Relaxed structures: amorphous Ge45In7Se30Te18

A learned potential made each cell by melting and quenching, and DFT then relaxed it at 0 K.

A cell of the glass, with its volume free (Ge45In6Se30Te18), relaxed in r2SCAN+rVV10:
99
Lattice="13.9476 0 0 0 13.9476 0 0 0 13.9476" pbc="T T T"
Ge 11.718 7.855 0.114
Se 2.503 2.671 0.259
Ge 0.453 10.821 0.327
Se 2.194 12.397 0.337
Ge 10.583 4.488 0.627
Ge 8.206 7.394 0.813
Se 7.522 1.26 1.038
Ge 5.887 13.38 0.98
Se 12.703 1.49 1.272
In 0.899 5.514 1.299
Se 9.833 9.061 1.332
Ge 8.462 5.153 1.823
Se 12.091 5.992 1.82
Te 5.905 4.003 2.033
Ge 11.809 12.974 2.121
Ge 9.12 13.638 2.087
Ge 2.856 8.532 2.26
Te 0.289 9.123 2.33
Te 6.216 8.137 2.353
Se 4.041 10.649 2.536
Ge 3.389 2.758 2.628
Ge 4.215 0.344 2.834
Se 7.559 11.969 3.153
Se 0.101 13.406 3.533
Ge 5.603 5.971 3.668
Te 0.75 3.397 3.758
Se 11.448 10.838 3.914
Se 10.035 0.95 3.953
Ge 9.046 6.228 4.046
Ge 3.324 6.824 4.13
Ge 3.116 12.325 4.093
In 9.762 8.823 4.34
Se 10.55 4.346 4.445
Ge 8.468 2.771 4.484
Se 5.737 1.193 4.611
Ge 5.68 9.935 4.685
Ge 0.84 11.311 4.795
Ge 1.489 5.511 5.152
Se 13.442 6.766 5.224
Ge 8.504 12.207 5.371
Se 7.14 5.899 5.513
Ge 12.772 13.923 5.629
Ge 13.13 2.486 5.884
Ge 11.016 12.061 5.987
Te 3.7 8.46 6.08
Se 8.003 9.918 6.101
Se 4.533 11.874 6.106
Ge 6.378 13.426 6.199
Se 4.351 3.863 6.344
Ge 3.692 1.423 6.35
Ge 13.915 8.83 6.584
Ge 11.169 3.887 6.809
Se 11.378 8.582 6.936
Se 8.959 2.514 7.136
Te 0.705 12.796 7.223
Ge 2.314 4.796 7.374
Te 0.896 2.641 7.873
Ge 11.444 6.273 8.092
Se 5.418 0.621 8.168
Ge 9.157 0.197 8.345
Ge 10.752 10.559 8.391
Se 11.563 0.568 8.488
In 5.829 3.415 8.649
Te 8.849 6.432 8.616
Se 0.751 7.789 8.8
Ge 13.093 11.399 9.035
Te 5.129 6.789 9.277
Se 7.615 10.325 9.322
Ge 8.427 3.866 9.399
Te 3.121 11.323 9.462
Ge 2.574 5.65 9.836
Ge 1.015 9.913 9.884
Se 11.489 3.678 9.988
In 5.167 9.571 10.001
Se 3.515 3.191 10.143
Ge 12.17 13.244 10.484
Ge 12.159 6.001 10.659
Se 8.647 0.957 10.779
Te 11.127 9.323 10.918
Te 0.376 0.856 11.045
Ge 6.831 13.061 11.024
Ge 8.639 9.781 11.389
Ge 12.737 2.883 11.835
Ge 5.893 6.249 11.763
Te 0.35 4.973 12.187
Te 7.052 3.988 12.286
Ge 10.279 13.759 12.305
Te 0.896 8.866 12.413
In 4.587 2.564 12.454
Te 10.097 6.135 12.508
Ge 7.265 8.113 12.632
Se 4.911 13.921 12.576
Te 5.266 9.9 12.925
Te 8.29 11.825 13.046
Se 3.882 6.034 13.095
Ge 11.045 2.152 13.541
Ge 3.304 8.268 13.691
In 0.798 0.581 13.827
Se 12.301 11.746 13.883

A cell of the glass, with its volume free (Ge45In8Se30Te18), relaxed in r2SCAN+rVV10:
101
Lattice="14.0017 0 0 0 14.0017 0 0 0 14.0017" pbc="T T T"
Te 0.449 6.234 0.336
In 0.314 9.192 0.344
Ge 6.474 2.752 0.443
Se 13.734 2.201 0.604
Ge 7.448 6.492 0.63
Se 2.866 9.829 0.645
Ge 2.548 12.475 0.75
Se 10.675 4.512 0.786
Se 8.582 1.437 0.894
In 7.434 12.968 0.908
Se 9.777 11.514 1.039
Se 0.025 12.283 1.045
Ge 2.983 1.348 1.103
Se 6.416 8.708 1.069
Te 9.813 7.651 1.414
Ge 2.889 6.346 1.617
Se 5.318 1.057 1.742
Ge 6.899 4.554 2.249
Te 2.626 3.747 2.595
Se 12.904 9.265 2.633
Te 11.185 0.276 2.875
Ge 12.164 6.685 2.878
In 10.851 3.067 3.022
Ge 2.626 9.904 3.144
Ge 8.908 10.674 3.147
Ge 13.931 13.93 3.068
Ge 7.901 8.356 3.192
Te 6.912 12.258 3.589
Te 3.135 12.475 3.593
Se 13.134 4.079 3.811
Ge 4.844 4.646 3.823
Te 8.696 4.436 4.329
Te 4.788 8.87 4.315
Se 1.277 6.871 4.559
Ge 0.463 9.565 4.598
Ge 8.059 0.692 4.99
Se 10.495 10.914 4.988
Se 13.67 12.408 5.04
In 1.692 1.141 5.131
Ge 3.684 6.629 5.061
Se 10.914 7.347 5.07
Se 5.497 1.029 5.182
Ge 11.41 13.303 5.554
Ge 5.32 3.328 5.98
Ge 12.76 4.41 6.134
Se 2.911 3.463 6.28
Ge 2.663 11.117 6.282
Ge 10.398 5.276 6.383
Ge 8.443 10.589 6.444
Ge 12.707 8.458 6.508
Ge 0.117 6.391 6.684
Se 8.098 13.049 6.937
Te 13.634 2.185 7.232
Se 8.879 2.409 7.24
In 5.335 13.421 7.336
Se 3.809 6.75 7.484
Te 5.117 10.547 7.621
Te 2.432 13.522 7.78
Ge 6.838 3.527 8.126
Te 7.42 7.597 8.179
Ge 1.803 5.639 8.312
Te 1.106 9.821 8.363
Ge 9.787 6.56 8.523
Te 11.901 12.309 8.455
Ge 2.015 3.003 8.551
Ge 11.341 8.494 8.634
Ge 9.843 10.504 8.583
Ge 8.64 0.751 9.107
Se 6.008 1.238 9.161
Se 12.303 4.606 9.428
Ge 3.392 10.533 9.634
Ge 11.415 0.688 9.787
Ge 1.192 7.177 10.204
Ge 0.103 11.639 10.185
In 5.674 6.738 10.268
Se 4.759 4.258 10.39
Se 8.62 11.449 10.428
Ge 3.536 12.975 10.413
Se 13.84 1.396 10.663
Ge 10.287 5.306 10.664
Ge 12.821 8.119 10.657
Ge 6.45 10.428 11.069
Te 8.545 2.8 11.214
Te 3.459 8.395 11.268
Ge 13.278 3.68 11.376
Ge 1.078 5.345 11.932
In 5.921 1.596 11.99
Se 13.124 10.11 12.052
Se 1.796 12.598 12.125
Se 7.661 6.825 12.166
Se 11.478 6.886 12.187
Te 10.987 13.277 12.179
Ge 3.305 4.347 12.276
Se 3.162 1.962 12.62
Te 5.762 12.589 12.679
Ge 10.05 1.596 12.937
Ge 7.716 9.23 12.929
In 13.659 0.085 13.056
Ge 11.923 3.125 13.387
Ge 10.191 9.51 13.451
Se 4.441 5.747 13.808

A cell of the glass, with its volume free (Ge45In6Se30Te18), relaxed in r2SCAN+rVV10:
99
Lattice="14.069 0 0 0 14.069 0 0 0 14.069" pbc="T T T"
Ge 4.675 0.17 0.15
Ge 0.25 2.24 0.223
Ge 10.625 4.331 0.341
Se 0.404 8.577 0.297
Se 7.272 10.783 0.547
Ge 8.911 12.577 0.533
Se 8.567 0.965 0.568
Te 5.002 6.036 0.576
Ge 6.9 4.264 0.691
Ge 3.223 12.295 0.98
Ge 6.403 1.721 1.247
Ge 8.481 8.787 1.268
Te 12.436 0.74 1.374
Te 11.48 6.647 1.39
Se 0.882 11.886 1.424
Se 0.825 4.547 1.524
Ge 6.683 7.256 2.229
In 10.939 2.802 2.542
Te 2.941 8.05 2.61
Se 8.029 5.231 2.714
Te 10.365 12.329 2.729
Se 4.391 11.66 2.899
Te 2.232 1.163 3.112
Ge 13.661 6.01 3.184
Ge 0.089 13.463 3.236
Ge 9.551 9.599 3.533
In 0.95 9.889 3.598
Te 6.191 1.105 3.826
Se 7.157 10.578 3.934
Ge 5.08 7.502 4.136
Se 12.775 3.925 4.231
Ge 12.359 9.396 4.272
In 8.138 13.089 4.313
Se 4.501 5.18 4.605
Ge 2.12 6.165 4.589
Ge 3.824 13.395 4.564
Se 9.537 2.479 4.768
In 7.113 3.968 4.985
Se 1.688 11.866 5.28
Se 11.877 11.483 5.59
In 1.388 1.778 5.727
Ge 10.789 4.518 5.698
Ge 8.897 8.238 5.8
Se 13.02 0.683 5.992
Ge 7.433 10.265 6.321
Te 12.786 7.761 6.377
Se 2.295 7.778 6.492
Ge 4.642 8.152 6.506
Se 7.974 6.071 6.647
Ge 13.826 12.455 6.631
Te 0.984 4.238 6.927
Se 8.37 12.486 6.926
Se 6.381 2.768 7.237
Te 5.056 10.634 7.242
Se 2.547 0.187 7.448
Ge 10.636 8.717 7.523
Se 11.269 3.457 8.038
Ge 9.574 1.515 8.063
Ge 6.141 6.864 8.054
Ge 13.148 1.795 8.301
In 10.532 11.316 8.347
Ge 5.254 4.548 8.361
Ge 2.862 3.989 8.693
Se 2.042 10.466 8.679
Ge 0.461 12.332 9.09
Se 11.387 13.937 9.107
Ge 2.925 1.569 9.343
Te 5.413 0.687 9.451
Te 10.059 7.145 9.6
Ge 7.608 8.481 9.666
Se 0.138 6.933 9.948
Se 12.819 10.653 10.023
Ge 2.18 5.727 10.323
Se 3.684 7.593 10.331
Ge 1.62 8.816 10.309
Ge 8.21 4.671 10.595
Te 8.841 1.994 10.676
Ge 4.345 12.262 10.734
Se 5.684 4.366 10.776
Te 8.871 10.99 10.781
Ge 2.607 0.097 11.32
Ge 11.28 0.623 11.522
Ge 6.16 1.899 11.734
Ge 10.677 8.849 11.695
Se 6.764 7.865 11.874
Ge 13.583 11.44 12.169
Te 0.088 14 12.237
Se 2.226 4.82 12.506
Ge 10.275 12.488 12.516
Te 6.255 13.088 12.485
Te 12.419 3.54 12.59
Ge 1.318 9.813 12.562
Se 3.467 1.751 12.898
Ge 8.631 5.083 13.103
Ge 12.693 7.4 13.143
Ge 8.827 7.61 13.104
Te 3.753 10.443 13.183
Ge 0.122 5.426 13.428
Se 11.831 11.046 13.72

A cell of the glass, with its volume free (Ge45In8Se30Te18), relaxed in r2SCAN+rVV10:
101
Lattice="14.1063 0 0 0 14.1063 0 0 0 14.1063" pbc="T T T"
Ge 0.529 10.949 0.517
Ge 9.422 14 0.624
Te 1.524 8.189 0.871
Se 3.821 0.986 1.27
Ge 3.799 9.76 1.28
Ge 6.059 1.954 1.456
Se 11.531 13.131 1.473
Te 11.626 9.101 1.606
In 3.3 5.304 1.757
In 8.026 9.521 2.23
Te 5.639 7.847 2.3
Ge 7.728 0.259 2.394
Ge 12.402 1.235 2.459
Te 0.705 14.017 2.652
Ge 0.022 9.571 2.865
Te 6.525 12.007 2.942
Ge 7.674 5.182 3.021
Se 5.715 3.608 3.138
Se 12.469 5.476 3.107
Ge 2.515 1.873 3.304
Se 9.682 3.471 3.335
Ge 0.403 4.002 3.665
Te 2.98 10.682 3.753
Ge 10.604 12.286 3.763
Ge 9.006 1.398 4.22
Ge 13.736 7.282 4.217
Se 9.361 8.259 4.161
Se 4.543 0.534 4.436
Ge 4.156 8.398 4.64
Se 11.145 0.429 4.805
Se 1.673 5.945 4.812
Se 12.679 11.346 4.764
In 11.308 4.679 5.504
Te 6.726 5.652 5.586
In 11.203 9.452 5.671
Ge 6.776 11.807 5.654
Ge 5.519 2.35 6.01
Te 13.678 3.057 6.152
Se 5.802 9.643 6.213
Ge 4.714 13.129 6.304
Se 7.995 1.554 6.352
Se 12.511 7.269 6.367
In 7.978 8.086 6.477
Ge 1.156 9.969 6.699
Se 1.202 13.849 6.679
In 8.857 4.351 6.999
Ge 2.665 11.963 7.081
Ge 1.011 5.168 7.226
Ge 8.824 12.364 7.164
Se 3.221 3.867 7.354
Se 9.597 10.052 7.643
Se 2.8 8.473 7.81
Se 5.018 0.706 8.022
Ge 11.305 13.426 8.117
Ge 13.775 13.182 8.412
Se 9.32 6.752 8.518
Se 13.886 10.743 8.699
Ge 2.631 1.54 8.859
Te 11.078 1.881 8.945
Se 5.567 6.97 8.978
Ge 4.644 4.744 9.109
Ge 12.466 5.253 9.242
Te 7.045 3.58 9.323
Te 7.137 12.222 9.395
Ge 4.181 9.678 9.532
Se 3.359 11.999 9.481
Ge 1.793 6.882 9.764
Ge 6.768 9.513 9.81
Se 0.42 3.698 10.047
Se 13.496 7.484 10.045
Ge 7.593 6.161 10.078
Se 11.227 12.318 10.352
Se 0.656 13.937 10.578
Ge 8.894 1.499 10.809
Ge 9.126 13.129 10.925
In 12.989 1.751 11.002
In 1.214 11.093 11.049
Ge 3.855 1.684 11.251
Ge 3.778 4.116 11.309
Se 11.187 5.193 11.333
Ge 6.291 1.13 11.616
Te 2.763 8.685 11.58
Ge 1.528 5.039 11.843
Te 9.927 8.777 11.89
Ge 13.192 6.309 12.279
Te 6.197 9.15 12.504
Ge 7.885 6.829 12.58
Se 13.146 10.782 12.654
Ge 9.955 1.736 13.148
Te 5.27 5.258 13.149
Ge 8.437 12.396 13.158
Te 5.928 13.084 13.216
Ge 2.426 1.526 13.345
Ge 12.254 8.533 13.263
Ge 6.579 2.962 13.365
Se 2.438 12.011 13.415
Te 12.446 2.34 13.68
Ge 8.449 10.004 13.677
Se 1.397 3.666 13.915
Te 8.882 4.001 13.918
Ge 0.621 13.862 13.862

A cell of the glass, with its volume free (Ge45In6Se30Te18), relaxed in r2SCAN+rVV10:
99
Lattice="14.0312 0 0 0 14.0312 0 0 0 14.0312" pbc="T T T"
Se 6.248 1.896 0.014
In 5.248 12.685 0.407
Te 7.122 6.571 0.455
Se 11.645 4.843 0.7
Ge 3.378 8.138 0.675
Ge 3.604 3.391 0.846
Se 1.088 3.775 0.921
Ge 11.115 2.502 0.992
In 9.83 7.121 1.335
Se 0.996 7.616 1.272
Ge 6.7 9.055 1.468
Te 3.196 0.735 1.674
In 0.949 11.637 1.695
Se 8.948 2.857 1.881
Se 12.866 10.113 2.103
Te 9.03 9.867 2.489
Ge 0.425 1.042 2.813
Te 3.828 5.22 2.923
Te 10.333 13.582 2.856
Ge 4.652 9.059 2.967
Ge 12.002 1.516 3.09
Ge 6.092 12.957 3.064
Ge 1.138 5.097 3.327
Te 11.369 6.402 3.738
Se 4.362 11.376 3.775
Ge 4.449 0.604 4.03
Se 6.003 2.581 3.956
In 12.238 11.966 3.997
Se 0.725 12.907 4.054
In 13.111 8.663 4.307
Se 7.455 6.297 4.415
Te 0.863 2.754 4.833
Ge 6.418 8.6 4.758
Te 1.824 9 5.182
Ge 8.702 9.879 5.156
Ge 4.916 4.407 5.273
Ge 9.481 7.444 5.309
Ge 11.865 2.752 5.412
Te 7.686 13.258 5.51
Se 9.131 3.216 5.601
Ge 1.681 6.356 5.81
Se 11.712 10.24 5.876
Ge 7.196 1.783 5.971
Ge 2.741 0.815 6.189
Se 11.776 0.539 6.504
Se 13.348 6.234 6.636
Ge 6.807 5.655 6.836
Ge 5.637 11.967 6.783
Se 3.585 3.109 6.946
Te 5.507 8.076 7.214
Te 9.585 6.481 7.806
Ge 1.242 9.045 7.915
Ge 9.41 12.165 7.941
Ge 5.664 2.114 8.025
Ge 12.704 8.369 8.036
Se 4.598 13.939 7.963
Ge 9.339 3.764 8.058
Se 2.44 6.866 8.18
Se 13.884 12.387 8.163
Ge 0.898 0.604 8.342
Ge 7.883 8.992 8.356
Se 11.733 3.655 8.634
Ge 12.532 1.373 8.674
Se 7.146 11.389 8.749
Ge 0.375 5.442 8.903
Se 2.702 10.31 9.345
Te 10.664 10.238 9.587
Se 9.132 0.006 9.723
Ge 7.374 2.761 10.06
Ge 0.951 11.806 10.231
Se 13.464 7.393 10.271
Se 6.246 5.019 10.376
Ge 11.464 0.066 10.576
Se 1.984 14.012 10.597
Se 7.007 8.403 10.66
Ge 11.221 6.439 11.079
Se 3.483 2.79 11.409
Te 13.618 2.976 11.48
Ge 8.08 6.312 11.518
Ge 11.631 11.797 11.533
Ge 8.148 12.659 11.544
Te 5.457 13.118 11.487
Ge 5.669 1.712 11.713
Se 9.377 3.272 11.926
In 8.789 9.972 11.878
Te 2.788 6.5 11.955
Ge 13.828 10.848 12.273
Ge 10.782 1.441 12.645
Ge 12.775 5.176 12.629
Ge 1.492 1.466 12.706
Ge 4.658 4.669 12.652
Te 10.963 8.385 13.056
Se 9.048 13.817 13.545
Se 6.595 10.412 13.558
Ge 0.911 5.879 13.663
Te 13.451 13.186 13.77
Ge 7.883 3.743 13.906
Te 2.908 10.786 13.945
Ge 10.8 11.99 14.007

A cell of the glass, with its volume free (Ge45In8Se30Te18), relaxed in r2SCAN+rVV10:
101
Lattice="14.0018 0 0 0 14.0018 0 0 0 14.0018" pbc="T T T"
Te 5.739 13.514 0.134
Se 11.717 2.826 0.282
Te 5.215 6.767 0.262
Se 1.632 2.156 0.427
Ge 9.101 8.375 0.398
Ge 1.191 5.574 0.597
Ge 4.192 2.604 0.928
Te 8.698 5.518 0.98
Se 3.652 10.601 1.174
Ge 3.546 5.017 1.387
Ge 13.972 10.083 1.548
Se 10.509 12.787 1.604
In 12.447 0.725 1.677
Ge 11.013 4.444 1.87
Se 7.573 9.701 2.033
Ge 13.229 5.557 2.177
Ge 5.166 9.036 2.459
Se 11.764 9.027 2.536
Se 6.544 2.859 2.626
Ge 8.325 13.56 2.718
Se 3.471 13.991 2.889
Se 1.375 8.525 3.038
Se 13.929 12.001 3.233
Ge 3.291 11.608 3.326
Ge 7.7 4.862 3.43
Ge 13.282 7.52 3.678
Ge 13.737 1.574 3.902
Te 3.778 5.469 3.941
Se 9.838 1.212 3.951
Ge 9.887 3.666 3.965
Ge 5.977 6.968 3.969
Te 0.314 4.121 4.074
In 11.635 11.077 4.35
Se 5.326 10.842 4.472
Ge 1.945 0.625 4.595
Te 8.867 11.644 4.655
Ge 1.447 10.559 4.817
In 5.483 2.693 5.009
Se 6.298 0.226 5.502
Te 9.756 7.199 5.505
Se 2.938 2.523 5.842
Ge 12.627 1.671 6.122
Ge 9.069 -0.001 6.189
Ge 10.908 3.542 6.195
Ge 13.286 7.364 6.224
Se 11.692 13.449 6.248
Ge 3.974 10.025 6.449
Te 1.833 12.895 6.516
Se 1.624 6.983 6.612
Te 5.115 7.467 6.557
Te 12.986 10.005 6.651
Se 6.889 4.192 6.894
Ge 11.418 5.841 7.049
In 7.773 7.94 7.336
Ge 8.875 2.506 7.352
Ge 5.2 13.85 7.614
Se 7.938 10.493 7.853
Ge 2.818 1.109 8.029
Ge 5.654 11.326 7.974
Ge 0.228 1.646 8.058
In 11.705 12.086 8.611
Se 13.7 3.77 8.999
Te 3.401 3.958 8.997
In 1.999 7.921 9.038
Ge 6.024 3.635 9.141
Te 1.518 10.668 9.238
Se 6.642 1.244 9.285
Se 10.109 3.045 9.427
Te 11.156 8.807 9.372
Ge 10.742 6.146 9.484
Se 8.339 6.697 9.649
Se 13.417 13.936 9.621
Te 9.177 12.968 9.709
Se 0.203 6.512 10.327
Se 4.369 7.884 10.27
Te 5.498 11.415 10.617
Ge 9.002 10.058 10.767
Ge 12.769 10.407 10.927
Te 2.589 0.135 10.987
Ge 6.852 5.168 11.065
Ge 13.069 3.397 11.304
Ge 8.921 3.722 11.411
Ge 2.886 11.386 11.447
In 5.385 0.312 11.479
Ge 12.421 0.972 11.57
Ge 3.166 4.227 11.599
Ge 11.153 4.978 11.676
Ge 10.052 0.201 11.833
Ge 13.456 8.097 11.906
Ge 3.637 6.658 12.122
Se 5.044 3.075 12.562
Se 7.379 8.772 12.575
Se 8.461 1.767 12.703
Se 10.84 10.373 12.708
Ge 1.02 3.847 12.791
Se 11.75 6.822 13.148
Ge 9.643 12.333 13.393
Te 13.498 13.253 13.356
Te 1.659 7.958 13.486
Ge 2.2 13.766 13.713
In 7.192 11.149 13.799
